Computed properties of La3BiSe3 (C2/m)

La3BiSe3 was derived from La3BiO3 (C2/m; itself a constructed crystal) by replacing O by Se.

Structure relaxed by HSE06 in our DFT code. Relaxed separately: r2SCAN (our DFT code) and the machine-learned potential SevenNet-l3i5+D3(BJ).

Computing times, on virtual CPUs of a shared AMD EPYC server
Method | k-points | One run
HSE06 (our DFT code) | 4×4×4 | 71 s on 8 CPUs
r2SCAN (our DFT code) | 6×6×6 | 2.5 min on 4 CPUs
r2SCAN+D3(BJ)-ATM (our DFT code) | 6×6×6 | 2.8 min on 6 CPUs
HISS (our DFT code) | 4×4×4 | 2.5 min on 8 CPUs
SevenNet-l3i5+D3(BJ) | n/a | under 1 s on 1 CPU
One run is the wall time to compute the 14-atom cell from scratch, at fixed geometry with those k-points, plus any analysis of its bands, orbitals and charges, which differs between methods. Semilocal runs correct the energies, forces and stresses of HSE06 (our DFT code) and HISS (our DFT code) for a coarse k-mesh, and a single run's time leaves them out.

An atom moved by 1.7 Å as the cell relaxed, so its bonds may not be those that it was built with. The cell's proportions changed by 34% as it relaxed. Spin-orbit coupling is left out of the properties listed below, though the crystal holds Bi. The HSE06 k-mesh is coarse, which can put its gap about 0.05 eV off.

Monoclinic, C2/m (No. 12), with a = 15.748 Å, b = 4.534 Å, c = 15.471 Å, β = 111.7°
Se 4i (0.0755, 0, 0.1984), 4i (0.3558, 0, 0.5769), 4i (0.3635, 0, 0.0384)
La 4i (0.2445, 0, 0.3732), 4i (0.1978, 0, 0.0912), 4i (0.4790, 0, 0.2460)
Bi 4i (0.1730, 0, 0.7378)

Property | Method and value
Band gap (eV) | HSE06 gives 1.28, r2SCAN gives 1.12
Formation energy (eV/atom) | HSE06 gives −1.923, r2SCAN gives −1.957, SevenNet-l3i5+D3(BJ) gives −1.647
Volume per atom (Å³) | HSE06 gives 36.66, r2SCAN gives 36.88, SevenNet-l3i5+D3(BJ) gives 35.19
Bulk modulus (GPa) | SevenNet-l3i5+D3(BJ) gives 32
Harmonic-mean electron mass (m_e) | r2SCAN gives 0.483
Harmonic-mean hole mass (m_e) | r2SCAN gives 0.41

In HSE06 the gap is indirect. GAM typically makes a semiconductor's gap 0.7 eV too narrow. GAM in the program VASP disagrees on the band gap, giving 0.61 eV. Local-orbital PBEsol in the program CP2K disagrees on the band gap, giving 0.63 eV.

At 0 K, HSE06 finds no imaginary vibration at the zone centre.